Relaxed surfaces of ScNbB4 (P6/mmm)

Miller indices refer to the conventional cell with roughly a = 3.1 Å, c = 6.8 Å. A slab's termination, or an adsorbate's site, needn't be the most stable one. Unless it was free, the lattice is the bulk crystal's, which may come from another functional.

A (0001) slab (16 B, 4 Nb and 4 Sc atoms), relaxed in r2SCAN:
24
Lattice="3.0912 0 0 0 5.354 0 0 0 28.6989" pbc="T T F"
Sc 0 0 7.583
B 1.546 0.931 9.176
B 0 1.804 9.221
B 0 3.55 9.221
B 1.546 4.423 9.176
Nb 0 0 10.875
Nb 1.546 2.677 10.918
B 1.546 0.893 12.579
B 0 1.783 12.592
B 0 3.571 12.592
B 1.546 4.461 12.579
Sc 1.546 2.677 14.344
Sc 0 0 14.355
B 1.546 0.894 16.107
B 0 1.784 16.12
B 0 3.57 16.12
B 1.546 4.46 16.107
Nb 0 0 17.781
Nb 1.546 2.677 17.824
B 1.546 0.873 19.478
B 0 1.746 19.523
B 0 3.608 19.523
B 1.546 4.481 19.478
Sc 1.546 2.677 21.116

A (0001) slab (8 B, 2 Nb and 2 Sc atoms), relaxed in r2SCAN with the first 6 atoms held:
12
Lattice="3.0912 0 0 -1.5456 2.677 0 0 0 26.9406" pbc="T T F"
Nb 0 0 10.9
B 1.546 0.892 12.591
B 0 1.785 12.591
Sc 0 0 14.349
B 1.546 0.892 16.108
B 0 1.785 16.108
Sc 0 0 7.527
B 1.546 0.892 9.204
B 0 1.785 9.204
Nb 0 0 17.793
B 1.546 0.892 19.418
B 0 1.785 19.418

A (10-12) slab (20 B, 5 Nb and 5 Sc atoms), relaxed in r2SCAN:
30
Lattice="3.0912 0 0 0 8.7331 0 0 0 24.1056" pbc="T T F"
B 1.546 3.504 7.572
B 0 8.081 7.615
Sc 0 5.446 7.738
Nb 1.546 1.09 7.933
B 0 2.962 8.043
B 1.546 7.432 8.094
B 0 1.869 9.575
B 1.546 6.306 9.559
Sc 1.546 3.812 9.966
Nb 0 8.167 9.967
B 1.546 1.312 10.259
B 0 5.756 10.269
B 1.546 0.225 11.702
B 0 4.662 11.709
Sc 0 2.168 12.053
Nb 1.546 6.535 12.053
B 1.546 4.112 12.404
B 0 8.408 12.397
B 1.546 3.025 13.846
B 0 7.314 13.837
Sc 1.546 0.525 14.14
Nb 0 4.902 14.139
B 0 2.468 14.53
B 1.546 6.764 14.546
B 1.546 5.637 16.012
B 0 1.375 16.063
Nb 1.546 3.247 16.173
Sc 0 7.623 16.367
B 1.546 0.833 16.534
B 0 4.989 16.491

A (10-13) slab (48 B, 12 Nb and 12 Sc atoms), relaxed in r2SCAN:
72
Lattice="3.0912 0 0 0 21.1754 0 0 0 25.3668" pbc="T T F"
Sc 0 0.205 7.478
B 0 2.654 7.773
B 1.546 13.201 7.869
B 1.546 1.935 8.097
B 0 12.478 8.271
Nb 1.546 4.292 8.443
Nb 0 14.813 8.415
B 1.546 6.704 8.559
B 0 17.254 8.554
B 0 6.084 8.917
B 1.546 16.632 8.91
Sc 0 8.575 9.09
Sc 1.546 19.131 9.144
B 1.546 0.49 9.337
B 0 11.084 9.346
B 1.546 10.402 9.895
B 0 20.971 9.903
Nb 0 2.242 10.099
Nb 1.546 12.809 10.141
B 0 4.708 10.206
B 1.546 15.282 10.197
B 1.546 4.018 10.762
B 0 14.6 10.767
Sc 1.546 6.532 10.958
Sc 0 17.113 10.967
B 1.546 9.041 11.058
B 0 19.611 11.082
B 0 8.366 11.648
B 1.546 18.942 11.667
Nb 1.546 0.214 11.807
Nb 0 10.792 11.818
B 1.546 2.664 11.945
B 0 13.252 11.97
B 0 1.986 12.516
B 1.546 12.564 12.536
Sc 0 4.505 12.687
Sc 1.546 15.074 12.68
B 0 7.015 12.83
B 1.546 17.594 12.851
B 1.546 6.328 13.397
B 0 16.916 13.422
Nb 1.546 8.788 13.549
Nb 0 19.366 13.56
B 0 0.638 13.699
B 1.546 11.214 13.719
B 0 10.539 14.309
B 1.546 21.144 14.285
Sc 1.546 2.467 14.4
Sc 0 13.047 14.409
B 1.546 4.979 14.6
B 0 15.561 14.605
B 0 4.298 15.17
Nb 0 6.77 15.226
B 1.546 14.872 15.161
Nb 1.546 17.338 15.267
B 0 9.177 15.472
B 1.546 19.784 15.464
B 1.546 8.496 16.021
B 0 19.09 16.029
Sc 0 0.449 16.223
Sc 1.546 11.005 16.276
B 0 2.948 16.457
B 1.546 13.495 16.45
B 1.546 2.326 16.813
B 0 12.875 16.808
Nb 0 15.287 16.924
Nb 1.546 4.767 16.952
B 1.546 7.101 17.096
B 0 17.645 17.269
B 0 6.379 17.498
B 1.546 16.926 17.594
Sc 1.546 19.374 17.889

A (11-24) slab (36 B, 9 Nb and 9 Sc atoms), relaxed in r2SCAN:
54
Lattice="5.354 0 0 0 9.2641 0 0 0 24.1531" pbc="T T F"
Sc 0 5.191 7.435
Nb 0 0.533 7.625
B 0.808 2.783 7.566
B 4.546 2.783 7.566
B 0.847 7.607 7.645
B 4.507 7.607 7.645
B 1.798 1.714 8.489
B 3.556 1.714 8.489
Sc 2.677 4.103 8.548
B 1.776 6.474 8.576
B 3.578 6.474 8.576
Nb 2.677 8.723 8.646
B 0.885 0.737 9.77
B 4.469 0.737 9.77
Sc 0 3.089 9.814
B 0.894 5.437 9.77
B 4.46 5.437 9.77
Nb 0 7.709 9.849
Sc 2.677 2.042 10.902
B 1.784 4.389 10.913
B 3.57 4.389 10.913
Nb 2.677 6.669 10.913
B 1.792 8.963 10.908
B 3.562 8.963 10.908
Sc 0 1.013 12.077
B 0.897 3.364 12.082
B 4.457 3.364 12.082
Nb 0 5.645 12.077
B 0.897 7.926 12.071
B 4.457 7.926 12.071
B 1.792 2.326 13.246
B 3.562 2.326 13.246
Nb 2.677 4.621 13.24
B 1.784 6.9 13.24
B 3.57 6.9 13.24
Sc 2.677 9.247 13.251
Nb 0 3.581 14.304
Sc 0 8.2 14.339
B 0.885 1.288 14.383
B 4.469 1.288 14.383
B 0.894 5.852 14.383
B 4.46 5.852 14.383
Nb 2.677 2.567 15.507
B 1.776 4.815 15.577
B 3.578 4.815 15.577
Sc 2.677 7.187 15.606
B 1.798 0.312 15.664
B 3.556 0.312 15.664
Nb 0 1.492 16.529
B 0.847 3.682 16.508
B 4.507 3.682 16.508
B 0.808 8.506 16.587
B 4.546 8.506 16.587
Sc 0 6.099 16.718
